Relaxed crystal structures

Li7Ta7WO24 (R3), relaxed in r2SCAN:
{"group": "R3", "cell": {"a": 10.266, "c": 13.791}, "sites": [["Li", "3a", 0, 0, 0.4978], ["Li", "9b", -0.0067, 0.4983, 0.4907], ["Li", "9b", 0.1679, 0.8354, 0.3232], ["W", "3a", 0, 0, 0.7702], ["Ta", "3a", 0, 0, 0.276], ["Ta", "9b", -0.0135, 0.4902, 0.2739], ["Ta", "9b", 0.1667, 0.831, 0.1104], ["O", "9b", 0.0249, 0.1726, 0.2071], ["O", "9b", 0.0252, 0.355, 0.7055], ["O", "9b", 0.0231, 0.6693, 0.2081], ["O", "9b", 0.0202, 0.8575, 0.7051], ["O", "9b", 0.146, 0.4751, 0.2088], ["O", "9b", 0.138, 0.6769, 0.7097], ["O", "9b", 0.1596, 0.015, 0.8651], ["O", "9b", 0.1599, 0.1427, 0.3741]]}

Li8Al8TiO18 (C2/m), relaxed in r2SCAN:
{"group": "C2/m", "cell": {"a": 14.645, "b": 8.437, "c": 8.068, "beta": 143.87}, "sites": [["Li", "4g", 0, 0.3238, 0], ["Li", "4i", 0.3395, 0, 0.0041], ["Li", "8j", 0.1631, 0.1647, 0.0095], ["Ti", "2c", 0, 0, 0.5], ["Al", "4h", 0, 0.3365, 0.5], ["Al", "4i", 0.3292, 0, 0.4937], ["Al", "8j", 0.1649, 0.1671, 0.4895], ["O", "4i", 0.0153, 0, 0.2838], ["O", "4i", 0.3493, 0, 0.2865], ["O", "4i", 0.6862, 0, 0.2926], ["O", "8j", 0.0144, 0.333, 0.2841], ["O", "8j", 0.1871, 0.1707, 0.2908], ["O", "8j", 0.3472, 0.33, 0.2837]]}

Li8MgAl10O20 (P-1), relaxed in r2SCAN:
{"group": "P-1", "cell": {"a": 5.593, "b": 7.497, "c": 8.043, "alpha": 103.58, "beta": 89.97, "gamma": 100.75}, "sites": [["Mg", "1d", 0.5, 0, 0], ["Li", "2i", 0.2856, 0.1966, 0.8005], ["Li", "2i", 0.8106, 0.2014, 0.8001], ["Li", "2i", 0.5994, 0.3984, 0.6002], ["Li", "2i", 0.1004, 0.401, 0.6002], ["Al", "1b", 0, 0, 0.5], ["Al", "1f", 0.5, 0, 0.5], ["Al", "2i", 0.2968, 0.2011, 0.301], ["Al", "2i", 0.8038, 0.2012, 0.301], ["Al", "2i", 0.6013, 0.4067, 0.1035], ["Al", "2i", 0.0991, 0.3948, 0.0974], ["O", "2i", 0.0052, 0.0204, 0.274], ["O", "2i", 0.5049, 0.0181, 0.2618], ["O", "2i", 0.3139, 0.2203, 0.068], ["O", "2i", 0.7968, 0.2219, 0.0684], ["O", "2i", 0.6069, 0.4195, 0.8673], ["O", "2i", 0.1027, 0.4159, 0.8662], ["O", "2i", 0.905, 0.6183, 0.6682], ["O", "2i", 0.4039, 0.6171, 0.6638], ["O", "2i", 0.2078, 0.8182, 0.4663], ["O", "2i", 0.7015, 0.8184, 0.4663]]}

Li4Mg9Ta2O16 (R-3m), relaxed in r2SCAN:
{"group": "R-3m", "cell": {"a": 6.016, "c": 29.159}, "sites": [["Li", "3b", 0, 0, 0.5], ["Li", "9d", 0.5, 0, 0.5], ["Mg", "9e", 0.5, 0, 0], ["Mg", "18h", 0.1611, 0.8389, 0.0835], ["Ta", "6c", 0, 0, 0.2445], ["O", "18h", 0.8183, 0.1817, 0.0446], ["O", "6c", 0, 0, 0.3749], ["O", "18h", 0.5045, 0.4955, 0.1217], ["O", "6c", 0, 0, 0.121]]}

Li4Mg5Ta2O12 (F222), relaxed in r2SCAN:
{"group": "F222", "cell": {"a": 5.971, "b": 8.274, "c": 17.834}, "sites": [["Ta", "4a", 0, 0, 0], ["Ta", "4c", 0.25, 0.25, 0.25], ["Mg", "4d", 0.25, 0.25, 0.75], ["Mg", "8h", 0.25, 0.25, 0.0827], ["Mg", "8h", 0.25, 0.25, 0.5868], ["Li", "8g", 0, 0, 0.1676], ["Li", "8g", 0, 0, 0.3397], ["O", "8f", 0, 0.239, 0], ["O", "8i", 0.25, 0.013, 0.25], ["O", "16k", 0.2273, -0.0014, 0.0815], ["O", "16k", 0.0079, 0.2532, 0.1701]]}

Li4Mg5Ta2O12 (C2), relaxed in r2SCAN:
{"group": "C2", "cell": {"a": 5.828, "b": 17.384, "c": 5.297, "beta": 123.42}, "sites": [["Ta", "2a", 0, 0, 0], ["Ta", "2b", 0, 0.757, 0.5], ["Mg", "2b", 0, 0.5843, 0.5], ["Mg", "2b", 0, 0.0874, 0.5], ["Mg", "2a", 0, 0.6644, 0], ["Mg", "2a", 0, 0.3436, 0], ["Mg", "2b", 0, 0.4166, 0.5], ["Li", "2a", 0, 0.1708, 0], ["Li", "2b", 0, 0.2514, 0.5], ["Li", "2a", 0, 0.8348, 0], ["Li", "2b", 0, 0.9247, 0.5], ["O", "4c", 0.226, 0.0044, 0.4499], ["O", "4c", 0.2763, 0.2533, 0.052], ["O", "4c", 0.2292, 0.0862, -0.0094], ["O", "4c", 0.2476, 0.9189, 0.0299], ["O", "4c", 0.2737, 0.1706, 0.5282], ["O", "4c", 0.7413, 0.8336, 0.4721]]}

Li3Mg6TiTaO12 (F222), relaxed in r2SCAN:
{"group": "F222", "cell": {"a": 5.839, "b": 8.673, "c": 17.432}, "sites": [["Ta", "4a", 0, 0, 0], ["Ti", "4c", 0.25, 0.25, 0.25], ["Li", "4d", 0.25, 0.25, 0.75], ["Mg", "8h", 0.25, 0.25, 0.0838], ["Mg", "8h", 0.25, 0.25, 0.5895], ["Li", "8g", 0, 0, 0.1718], ["Mg", "8g", 0, 0, 0.3335], ["O", "8f", 0, 0.2295, 0], ["O", "8i", 0.25, 0.0265, 0.25], ["O", "16k", 0.2339, -0.0029, 0.0829], ["O", "16k", 0.0093, 0.2621, 0.1678]]}

Li3Mg6HfTaO12 (F222), relaxed in r2SCAN:
{"group": "F222", "cell": {"a": 5.901, "b": 8.764, "c": 17.643}, "sites": [["Ta", "4a", 0, 0, 0], ["Hf", "4c", 0.25, 0.25, 0.25], ["Li", "4d", 0.25, 0.25, 0.75], ["Mg", "8h", 0.25, 0.25, 0.0814], ["Mg", "8h", 0.25, 0.25, 0.5883], ["Li", "8g", 0, 0, 0.1703], ["Mg", "8g", 0, 0, 0.3357], ["O", "8f", 0, 0.2279, 0], ["O", "8i", 0.25, 0.0145, 0.25], ["O", "16k", 0.232, -0.0016, 0.0819], ["O", "16k", 0.0062, 0.2645, 0.164]]}

Li10Mg9Ta4O24 (P1), relaxed in r2SCAN:
{"group": "P1", "cell": {"a": 5.295, "b": 9.764, "c": 9.16, "alpha": 73.61, "beta": 99.99, "gamma": 96.28}, "sites": [["Ta", "1a", 0, 0, 0], ["Ta", "1a", 0.486, 0.4997, 0.0003], ["Ta", "1a", 0.8725, 0.6228, 0.5111], ["Ta", "1a", 0.3665, 0.1236, 0.5035], ["Mg", "1a", 0.7849, 0.7089, 0.1655], ["Mg", "1a", 0.534, 0.9581, 0.1735], ["Mg", "1a", 0.0387, 0.4553, 0.1739], ["Mg", "1a", 0.326, 0.6678, 0.3294], ["Mg", "1a", 0.8239, 0.1678, 0.3284], ["Mg", "1a", 0.165, 0.8308, 0.6823], ["Mg", "1a", 0.6598, 0.3297, 0.6765], ["Mg", "1a", 0.6987, 0.7934, 0.8306], ["Mg", "1a", 0.2012, 0.2914, 0.8312], ["Li", "1a", 0.2825, 0.2077, 0.1672], ["Li", "1a", 0.7444, 0.2492, 0.0037], ["Li", "1a", 0.0811, 0.9193, 0.3391], ["Li", "1a", 0.5738, 0.4111, 0.339], ["Li", "1a", 0.6229, 0.8779, 0.5021], ["Li", "1a", 0.1136, 0.3715, 0.5014], ["Li", "1a", 0.4102, 0.5814, 0.6673], ["Li", "1a", 0.9084, 0.0853, 0.6661], ["Li", "1a", 0.9637, 0.5469, 0.8459], ["Li", "1a", 0.447, 0.0342, 0.8413], ["O", "1a", 0.3351, 0.1112, 0.0035], ["O", "1a", 0.8269, 0.6125, 0.0051], ["O", "1a", 0.6611, 0.8853, 0.0057], ["O", "1a", 0.1519, 0.3873, 0.0033], ["O", "1a", 0.0296, 0.0116, 0.5021], ["O", "1a", 0.5338, 0.5125, 0.5049], ["O", "1a", 0.2052, 0.736, 0.5039], ["O", "1a", 0.7056, 0.2368, 0.5029], ["O", "1a", 0.8898, 0.0759, 0.1624], ["O", "1a", 0.4112, 0.5695, 0.1718], ["O", "1a", 0.1603, 0.8446, 0.1715], ["O", "1a", 0.6773, 0.3432, 0.1626], ["O", "1a", 0.3556, 0.6624, 0.8344], ["O", "1a", 0.8536, 0.1709, 0.8422], ["O", "1a", 0.5532, 0.4082, 0.8423], ["O", "1a", 0.045, 0.9203, 0.834], ["O", "1a", 0.4697, 0.0488, 0.3423], ["O", "1a", 0.9703, 0.5532, 0.3379], ["O", "1a", 0.6851, 0.778, 0.3382], ["O", "1a", 0.186, 0.28, 0.3419], ["O", "1a", 0.5079, 0.9548, 0.6651], ["O", "1a", 0.0122, 0.4546, 0.6634], ["O", "1a", 0.3059, 0.2127, 0.6638], ["O", "1a", 0.8093, 0.7137, 0.6651]]}

Li3Mg2TaO6 (Fddd), relaxed in r2SCAN:
{"group": "Fddd", "origin": 1, "cell": {"a": 5.789, "b": 8.822, "c": 17.384}, "sites": [["Ta", "8a", 0, 0, 0], ["Li", "8b", 0, 0, 0.5], ["Li", "16g", 0, 0, 0.1682], ["Mg", "16g", 0, 0, 0.336], ["O", "16f", 0, 0.226, 0], ["O", "32h", 0.2439, -0.0134, 0.0807]]}

Li10Ni9Ta4O24 (P1), relaxed in r2SCAN:
{"group": "P1", "cell": {"a": 5.199, "b": 9.677, "c": 9.153, "alpha": 73.54, "beta": 100.21, "gamma": 97.68}, "sites": [["Ta", "1a", 0, 0, 0], ["Ta", "1a", 0.4799, 0.5047, 0.0003], ["Ta", "1a", 0.8689, 0.6251, 0.5101], ["Ta", "1a", 0.364, 0.1266, 0.5025], ["Ni", "1a", 0.7818, 0.7109, 0.1671], ["Ni", "1a", 0.5315, 0.96, 0.1729], ["Ni", "1a", 0.0347, 0.4585, 0.173], ["Ni", "1a", 0.3228, 0.6699, 0.3302], ["Ni", "1a", 0.8215, 0.1703, 0.3282], ["Ni", "1a", 0.161, 0.8336, 0.6793], ["Ni", "1a", 0.6574, 0.3324, 0.6762], ["Ni", "1a", 0.6964, 0.7956, 0.8307], ["Ni", "1a", 0.1983, 0.2939, 0.8313], ["Li", "1a", 0.2812, 0.2104, 0.1674], ["Li", "1a", 0.7407, 0.2514, 0.0034], ["Li", "1a", 0.0734, 0.9212, 0.3376], ["Li", "1a", 0.5748, 0.4149, 0.3377], ["Li", "1a", 0.6184, 0.8804, 0.502], ["Li", "1a", 0.1109, 0.3733, 0.5015], ["Li", "1a", 0.4085, 0.5836, 0.6677], ["Li", "1a", 0.9045, 0.0873, 0.6667], ["Li", "1a", 0.9541, 0.5483, 0.8439], ["Li", "1a", 0.4472, 0.037, 0.8394], ["O", "1a", 0.3426, 0.1175, 0.0031], ["O", "1a", 0.8352, 0.6181, 0.0037], ["O", "1a", 0.6459, 0.8852, 0.0039], ["O", "1a", 0.1387, 0.3858, 0.0029], ["O", "1a", 0.0169, 0.0106, 0.5024], ["O", "1a", 0.5201, 0.5115, 0.503], ["O", "1a", 0.2121, 0.7421, 0.5028], ["O", "1a", 0.7132, 0.2429, 0.5026], ["O", "1a", 0.8953, 0.0789, 0.1625], ["O", "1a", 0.4115, 0.5758, 0.1718], ["O", "1a", 0.1542, 0.8432, 0.1718], ["O", "1a", 0.6657, 0.3447, 0.1626], ["O", "1a", 0.3434, 0.6645, 0.8344], ["O", "1a", 0.8424, 0.1686, 0.8417], ["O", "1a", 0.5589, 0.4157, 0.8417], ["O", "1a", 0.0523, 0.9228, 0.8344], ["O", "1a", 0.4582, 0.0495, 0.3408], ["O", "1a", 0.959, 0.5499, 0.3392], ["O", "1a", 0.6909, 0.7852, 0.3395], ["O", "1a", 0.1913, 0.2852, 0.3406], ["O", "1a", 0.5144, 0.9605, 0.6643], ["O", "1a", 0.0169, 0.4599, 0.6642], ["O", "1a", 0.2963, 0.2125, 0.6641], ["O", "1a", 0.7963, 0.7124, 0.6646]]}
